Relaxed point defects in Y3Si6N11 (P4bm)

Each is one defect in a periodic cell, named by the atoms that it adds and removes. Nearby atoms may have rearranged, and its site needn't be the most stable one. Unless it was free, the lattice is the bulk crystal's, which may come from another functional.

One interstitial Ni atom (N44NiSi24Y12, charge +2), relaxed in HSE06:
81
Lattice="0 0 9.7006 9.8995 0 0 0 9.8995 0" pbc="T T T"
Y 3.082 1.862 0.029
Y 6.785 8.058 0.029
Y 8.094 3.171 0.077
Y 1.778 6.754 0.073
Si 1.155 3.794 0.344
Si 8.717 6.131 0.344
Si 6.116 1.192 0.384
Si 3.754 8.73 0.383
N 9.893 4.97 0.505
N 4.936 0.011 0.882
N 7.699 0.815 0.964
N 0.742 2.238 0.986
N 5.738 2.774 0.964
N 2.714 4.194 0.986
N 7.161 5.718 0.986
N 4.136 7.148 0.964
N 9.118 7.69 0.985
N 2.172 9.112 0.964
Si 7.862 0.803 2.674
Si 0.728 2.091 2.705
Si 5.726 2.938 2.674
Si 2.857 4.215 2.704
Si 7.014 5.705 2.705
Si 4.145 6.984 2.673
Si 9.139 7.833 2.704
Si 2.008 9.121 2.673
Ni 4.934 0.011 3.013
N 1.713 0.785 3.281
N 9.046 1.861 3.332
N 4.162 3.231 3.281
N 6.782 4.123 3.332
N 3.089 5.798 3.328
N 5.709 6.691 3.281
N 0.823 8.063 3.328
N 8.156 9.139 3.281
N 6.314 1.39 3.364
N 3.554 8.531 3.365
N 1.51 3.436 3.509
N 8.359 6.488 3.51
Y 9.884 0.013 4.847
Y 4.935 4.96 4.847
N 4.936 0.009 4.938
Y 3.074 1.875 4.851
Y 6.799 8.051 4.85
Y 8.137 3.213 5.045
Y 1.732 6.707 5.036
Si 6.135 1.211 5.156
Si 1.161 3.785 5.186
Si 8.709 6.137 5.186
Si 3.735 8.71 5.156
N 9.884 4.961 5.338
N 7.627 0.758 5.833
N 0.736 2.243 5.832
N 5.679 2.702 5.833
N 2.704 4.21 5.832
N 7.166 5.712 5.832
N 4.187 7.217 5.833
N 9.133 7.681 5.832
N 2.243 9.166 5.833
Si 7.787 0.776 7.567
Si 0.738 2.09 7.554
Si 5.699 2.863 7.567
Si 2.855 4.206 7.554
Si 7.013 5.715 7.554
Si 4.169 7.056 7.567
Si 9.129 7.832 7.554
Si 2.081 9.146 7.567
N 1.743 0.812 8.141
N 9.046 1.824 8.118
N 4.133 3.201 8.141
N 6.747 4.122 8.118
N 3.122 5.798 8.119
N 5.735 6.72 8.139
N 0.821 8.1 8.119
N 8.123 9.11 8.14
N 6.333 1.41 8.355
N 1.485 3.46 8.354
N 8.382 6.462 8.355
N 3.534 8.51 8.354
Y 9.883 0.012 9.67
Y 4.934 4.959 9.67

One interstitial Ni atom (N44NiSi24Y12, charge +1, atomic moments summing to 1 μB), relaxed in HSE06:
81
Lattice="0 0 9.7006 9.8995 0 0 0 9.8995 0" pbc="T T T"
Y 3.13 1.84 0.026
Y 6.802 8.066 0.027
Y 8.117 3.154 0.056
Y 1.814 6.75 0.053
Si 1.19 3.778 0.332
Si 8.741 6.127 0.331
Si 6.151 1.189 0.351
Si 3.78 8.717 0.351
N 0.017 4.953 0.483
N 4.966 0.003 0.706
N 7.724 0.809 0.962
N 0.791 2.22 0.975
N 5.769 2.761 0.962
N 2.748 4.175 0.975
N 7.183 5.728 0.975
N 4.162 7.145 0.962
N 9.137 7.685 0.975
N 2.208 9.099 0.962
Si 7.88 0.805 2.678
Si 0.781 2.072 2.694
Si 5.768 2.917 2.677
Si 2.898 4.186 2.693
Si 7.035 5.718 2.694
Si 4.164 6.987 2.677
Si 9.149 7.834 2.693
Si 2.05 9.101 2.677
Ni 4.965 0.002 2.906
N 1.757 0.769 3.276
N 9.103 1.841 3.303
N 4.2 3.21 3.276
N 6.804 4.14 3.303
N 3.129 5.764 3.303
N 5.733 6.695 3.276
N 0.828 8.064 3.302
N 8.173 9.136 3.276
N 6.408 1.445 3.418
N 3.522 8.458 3.418
N 1.548 3.421 3.497
N 8.384 6.484 3.497
Y 0.015 0.002 4.834
Y 3.132 1.838 4.842
Y 4.966 4.952 4.834
Y 6.801 8.069 4.842
Y 8.141 3.178 4.967
Y 1.79 6.726 4.962
N 4.963 0.005 5.156
Si 6.156 1.194 5.174
Si 1.196 3.772 5.176
Si 8.735 6.133 5.176
Si 3.774 8.711 5.174
N 0.016 4.953 5.312
N 7.689 0.782 5.825
N 0.782 2.225 5.824
N 5.746 2.728 5.825
N 2.744 4.184 5.824
N 7.187 5.719 5.825
N 4.188 7.178 5.825
N 9.147 7.681 5.825
N 2.24 9.122 5.825
Si 0.788 2.072 7.544
Si 2.896 4.18 7.543
Si 7.035 5.724 7.544
Si 9.142 7.833 7.544
Si 7.838 0.783 7.551
Si 5.747 2.876 7.551
Si 4.185 7.028 7.55
Si 2.092 9.121 7.55
N 1.789 0.792 8.133
N 9.104 1.809 8.125
N 4.176 3.18 8.133
N 6.774 4.141 8.126
N 3.159 5.763 8.125
N 5.755 6.724 8.134
N 0.826 8.096 8.126
N 8.142 9.112 8.133
N 6.412 1.449 8.338
N 1.526 3.442 8.345
N 8.406 6.462 8.344
N 3.517 8.453 8.339
Y 0.014 0.002 9.669
Y 4.965 4.951 9.669

One interstitial Ni atom (N44NiSi24Y12), loosely relaxed in HSE06:
81
Lattice="0 0 9.7006 9.8995 0 0 0 9.8995 0" pbc="T T T"
Y 3.145 1.81 0.037
Y 8.107 3.145 0.033
Y 1.81 6.747 0.033
Y 6.773 8.082 0.04
Si 1.192 3.77 0.332
Si 8.733 6.128 0.332
Si 3.757 8.693 0.324
Si 6.16 1.196 0.398
N 4.948 9.881 0.446
N 0.02 4.956 0.452
N 7.772 0.837 0.962
N 0.792 2.22 0.988
N 5.795 2.806 0.962
N 2.745 4.171 0.982
N 7.183 5.728 0.988
N 4.161 7.145 0.976
N 9.134 7.681 0.983
N 2.21 9.101 0.976
Ni 5.206 0.238 2.33
Si 7.859 0.793 2.687
Si 0.773 2.071 2.704
Si 5.755 2.896 2.688
Si 2.892 4.185 2.698
Si 7.035 5.71 2.704
Si 4.168 7.01 2.695
Si 9.149 7.829 2.697
Si 2.073 9.106 2.696
N 1.757 0.774 3.287
N 9.095 1.832 3.319
N 4.191 3.213 3.288
N 6.794 4.132 3.318
N 3.138 5.76 3.303
N 5.736 6.694 3.285
N 0.826 8.072 3.301
N 8.177 9.128 3.286
N 6.389 1.426 3.472
N 1.53 3.434 3.502
N 8.397 6.467 3.502
N 3.512 8.449 3.47
Y 0.012 0.001 4.835
Y 3.148 1.817 4.837
Y 4.966 4.949 4.837
Y 6.78 8.086 4.834
Y 1.814 6.75 4.934
Y 8.123 3.159 4.971
Si 6.132 1.172 5.223
Si 1.197 3.769 5.189
Si 8.731 6.134 5.19
Si 3.783 8.722 5.198
N 0.012 4.95 5.336
N 4.951 0.003 5.394
N 7.7 0.794 5.838
N 0.802 2.212 5.828
N 5.763 2.741 5.838
N 2.755 4.152 5.831
N 7.173 5.74 5.829
N 4.164 7.154 5.823
N 9.114 7.693 5.832
N 2.213 9.094 5.822
Si 0.811 2.052 7.546
Si 7.016 5.748 7.547
Si 4.161 7 7.542
Si 2.062 9.097 7.542
Si 7.846 0.798 7.563
Si 5.762 2.885 7.564
Si 2.908 4.146 7.55
Si 9.108 7.845 7.551
N 1.804 0.771 8.137
N 9.134 1.798 8.125
N 4.186 3.156 8.147
N 6.762 4.172 8.127
N 3.161 5.724 8.131
N 5.735 6.74 8.139
N 0.786 8.098 8.133
N 8.118 9.123 8.149
N 8.386 6.471 8.35
N 3.434 8.371 8.338
N 6.48 1.517 8.376
N 1.535 3.422 8.35
Y 0.014 0.005 9.682
Y 4.968 4.951 9.682

One interstitial Ni atom (N44NiSi24Y12, charge -1, atomic moments summing to 0.4 μB), loosely relaxed in HSE06:
81
Lattice="0 0 9.7006 9.8995 0 0 0 9.8995 0" pbc="T T T"
Y 3.14 1.814 0.103
Y 8.095 3.148 0.063
Y 1.804 6.757 0.062
Y 6.742 8.113 0.091
Si 1.168 3.784 0.32
Si 8.709 6.142 0.339
Si 6.132 1.203 0.357
Si 3.75 8.719 0.356
N 4.943 0.009 0.463
N 9.888 4.963 0.462
N 7.694 0.793 0.984
N 0.739 2.244 0.983
N 5.777 2.786 0.97
N 2.707 4.215 0.983
N 7.162 5.732 0.998
N 4.158 7.157 0.984
N 9.12 7.689 0.999
N 2.167 9.075 0.97
Ni 4.826 0.128 2.483
Si 7.806 0.794 2.708
Si 0.695 2.087 2.693
Si 5.747 2.904 2.693
Si 2.865 4.258 2.693
Si 7.02 5.691 2.716
Si 4.157 7.044 2.707
Si 9.16 7.831 2.716
Si 2.049 9.105 2.693
N 1.572 0.729 3.275
N 9.014 1.889 3.298
N 4.224 3.382 3.274
N 6.827 4.108 3.315
N 3.061 5.838 3.299
N 5.699 6.634 3.31
N 0.842 8.026 3.316
N 8.216 9.152 3.31
N 6.316 1.405 3.467
N 1.548 3.403 3.493
N 8.369 6.482 3.503
N 3.547 8.535 3.467
Y 3.193 1.76 4.527
Y 6.754 8.095 4.782
Y 9.893 0.012 4.863
Y 4.939 4.957 4.864
Y 8.117 3.169 5.002
Y 1.783 6.733 5
Si 6.125 1.165 5.235
Si 1.206 3.745 5.192
Si 8.719 6.133 5.186
Si 3.787 8.727 5.234
N 0.009 4.944 5.311
N 5.031 9.82 5.476
N 7.709 0.83 5.841
N 0.746 2.219 5.837
N 5.747 2.737 5.84
N 2.733 4.205 5.836
N 7.168 5.735 5.839
N 4.124 7.143 5.84
N 9.116 7.684 5.838
N 2.215 9.105 5.84
Si 7.842 0.808 7.564
Si 0.795 2.057 7.553
Si 5.74 2.898 7.562
Si 2.895 4.156 7.551
Si 7.002 5.756 7.556
Si 4.143 7.008 7.563
Si 9.095 7.849 7.555
Si 2.054 9.111 7.562
N 6.76 4.173 8.134
N 0.777 8.094 8.135
N 1.766 0.772 8.17
N 9.115 1.809 8.152
N 4.18 3.187 8.169
N 3.14 5.735 8.151
N 5.717 6.739 8.154
N 8.11 9.132 8.152
N 1.515 3.437 8.344
N 6.463 1.523 8.362
N 8.369 6.482 8.358
N 3.428 8.387 8.361
Y 9.893 0.002 9.691
Y 4.948 4.958 9.691

One interstitial Ni atom (N44NiSi24Y12, charge -2), loosely relaxed in HSE06:
81
Lattice="0 0 9.7006 9.8995 0 0 0 9.8995 0" pbc="T T T"
Y 4.959 4.947 0.003
Y 0.005 9.893 0.003
Y 8.104 3.138 0.08
Y 1.816 6.751 0.079
Y 6.759 8.094 0.053
Y 3.151 1.796 0.152
Si 1.171 3.781 0.32
N 5.07 9.781 0.341
Si 6.139 1.191 0.364
Si 8.71 6.141 0.359
Si 3.761 8.712 0.365
N 9.89 4.963 0.49
N 7.696 0.788 1.008
N 0.742 2.242 0.98
N 5.838 2.81 0.95
N 2.711 4.209 0.979
N 7.155 5.752 1.007
N 4.162 7.154 1.01
N 9.099 7.697 1.007
N 2.141 9.015 0.951
Ni 4.466 0.488 2.227
Si 7.822 0.822 2.727
Si 0.703 2.079 2.689
Si 5.746 2.908 2.681
Si 2.872 4.249 2.688
Si 7.003 5.717 2.727
Si 4.129 7.027 2.728
Si 9.133 7.848 2.727
Si 2.045 9.107 2.682
N 1.469 0.681 3.288
N 9.026 1.914 3.288
N 4.273 3.486 3.284
N 6.829 4.137 3.31
N 3.035 5.825 3.288
N 5.697 6.694 3.321
N 0.813 8.025 3.309
N 8.154 9.153 3.321
N 6.401 1.489 3.517
N 1.582 3.37 3.488
N 8.35 6.501 3.515
N 3.461 8.446 3.52
Y 3.289 1.663 4.288
Y 9.894 0.009 4.888
Y 4.942 4.955 4.889
Y 6.773 8.074 4.884
Y 8.115 3.155 4.977
Y 1.798 6.737 4.973
Si 6.141 1.171 5.235
Si 1.233 3.72 5.192
Si 8.737 6.115 5.177
Si 3.783 8.711 5.236
N 0.022 4.931 5.253
N 5.049 9.804 5.386
N 7.709 0.802 5.86
N 0.676 2.241 5.858
N 5.767 2.737 5.86
N 2.712 4.277 5.857
N 7.185 5.735 5.85
N 4.157 7.144 5.861
N 9.116 7.667 5.85
N 2.217 9.084 5.861
Si 7.848 0.804 7.577
Si 0.789 2.057 7.561
Si 5.747 2.899 7.575
Si 2.895 4.162 7.56
Si 7.017 5.744 7.564
Si 4.149 7.003 7.578
Si 9.107 7.835 7.564
Si 2.053 9.105 7.575
N 6.773 4.172 8.146
N 0.779 8.081 8.147
N 8.113 9.119 8.15
N 1.755 0.765 8.178
N 9.12 1.788 8.186
N 4.188 3.197 8.178
N 3.164 5.731 8.184
N 5.732 6.736 8.151
N 1.502 3.451 8.341
N 6.478 1.53 8.369
N 8.382 6.469 8.369
N 3.422 8.372 8.371
